Relaxed surfaces of ScBr2Cl (C2/m)

Miller indices refer to the conventional cell with roughly a = 6.9 Å, b = 11.4 Å, c = 7.4 Å, beta = 107.4°. A slab's termination, or an adsorbate's site, needn't be the most stable one. Unless it was free, the lattice is the bulk crystal's, which may come from another functional.

A (001) slab (8 Br, 4 Cl and 4 Sc atoms), relaxed in r2SCAN+rVV10:
16
Lattice="6.5425 0 0 -3.1292 5.7457 0 0 0 24.2665" pbc="T T F"
Br 2.799 0.848 7.466
Br -0.594 2.864 7.466
Cl 2.951 4.968 7.592
Sc 4.955 0.945 8.995
Sc -1.54 4.804 8.995
Cl 0.464 0.782 10.409
Br 3.992 2.885 10.512
Br 0.625 4.886 10.512
Br 4.865 1.011 13.754
Br -1.439 4.756 13.754
Cl 1.85 3.115 13.857
Sc 3.902 2.951 15.271
Sc 0.725 4.838 15.271
Cl 2.777 4.674 16.674
Br 2.909 1.033 16.801
Br -0.484 3.048 16.801

A (001) slab (12 Br, 6 Cl and 6 Sc atoms), relaxed in r2SCAN+rVV10 with the first 8 atoms held:
24
Lattice="6.5425 0 0 -3.1292 5.7457 0 0 0 30.5912" pbc="T T F"
Br 4.86 1.013 13.775
Br -1.435 4.753 13.775
Cl 1.856 3.123 13.879
Sc 3.903 2.953 15.296
Sc 0.727 4.84 15.296
Cl 2.774 4.669 16.713
Br 2.898 1.034 16.816
Br -0.478 3.04 16.816
Br 2.799 0.848 7.466
Br -0.594 2.864 7.466
Cl 2.951 4.968 7.592
Sc 4.955 0.945 8.995
Sc -1.54 4.804 8.995
Cl 0.464 0.782 10.409
Br 3.992 2.885 10.512
Br 0.625 4.886 10.512
Br 4.005 2.907 20.079
Br 0.638 4.907 20.079
Cl 0.752 1.266 20.182
Sc 2.804 1.102 21.596
Sc -0.373 2.989 21.596
Cl 1.678 2.825 22.999
Br 4.96 1.199 23.126
Br -1.319 4.929 23.126

A (001) slab (12 Br, 6 Cl and 6 Sc atoms), relaxed in r2SCAN+rVV10:
24
Lattice="6.5145 0 0 -3.1226 5.7173 0 0 0 30.4122" pbc="T T F"
Br 2.783 0.85 7.418
Br -0.588 2.85 7.418
Cl 2.928 4.936 7.546
Sc 4.932 0.941 8.953
Sc -1.539 4.78 8.953
Cl 0.467 0.787 10.369
Br 3.961 2.869 10.473
Br 0.619 4.851 10.473
Br 4.85 0.999 13.688
Br -1.449 4.736 13.688
Cl 1.83 3.086 13.787
Sc 3.875 2.928 15.206
Sc 0.712 4.805 15.206
Cl 2.757 4.648 16.625
Br 2.86 1.017 16.724
Br -0.478 2.998 16.724
Br 3.969 2.882 19.939
Br 0.627 4.864 19.939
Cl 0.729 1.229 20.043
Sc 2.778 1.075 21.459
Sc -0.388 2.954 21.459
Cl 1.66 2.798 22.866
Br 4.928 1.166 22.994
Br -1.339 4.883 22.994

A (001) slab (16 Br, 8 Cl and 8 Sc atoms), relaxed in r2SCAN+rVV10 with the first 10 atoms held:
32
Lattice="6.5145 0 0 -3.1226 5.7173 0 0 0 36.6506" pbc="T T F"
Sc 3.875 2.928 15.206
Sc 0.712 4.805 15.206
Cl 2.757 4.648 16.625
Br 2.86 1.017 16.724
Br -0.478 2.998 16.724
Br 3.968 2.885 19.927
Br 0.63 4.865 19.927
Cl 0.732 1.235 20.025
Sc 2.777 1.078 21.444
Sc -0.385 2.954 21.444
Br 2.783 0.85 7.418
Br -0.588 2.85 7.418
Cl 2.928 4.936 7.546
Sc 4.932 0.941 8.953
Sc -1.539 4.78 8.953
Cl 0.467 0.787 10.369
Br 3.961 2.869 10.473
Br 0.619 4.851 10.473
Br 4.85 0.999 13.688
Br -1.449 4.736 13.688
Cl 1.83 3.086 13.787
Cl 1.659 2.797 22.864
Br 4.938 1.147 22.962
Br -1.361 4.884 22.962
Br 2.871 1.031 26.178
Br -0.471 3.014 26.178
Cl 3.023 5.095 26.282
Sc 5.029 1.103 27.698
Sc -1.442 4.942 27.698
Cl 0.562 0.947 29.104
Br 4.077 3.033 29.232
Br 0.707 5.032 29.232
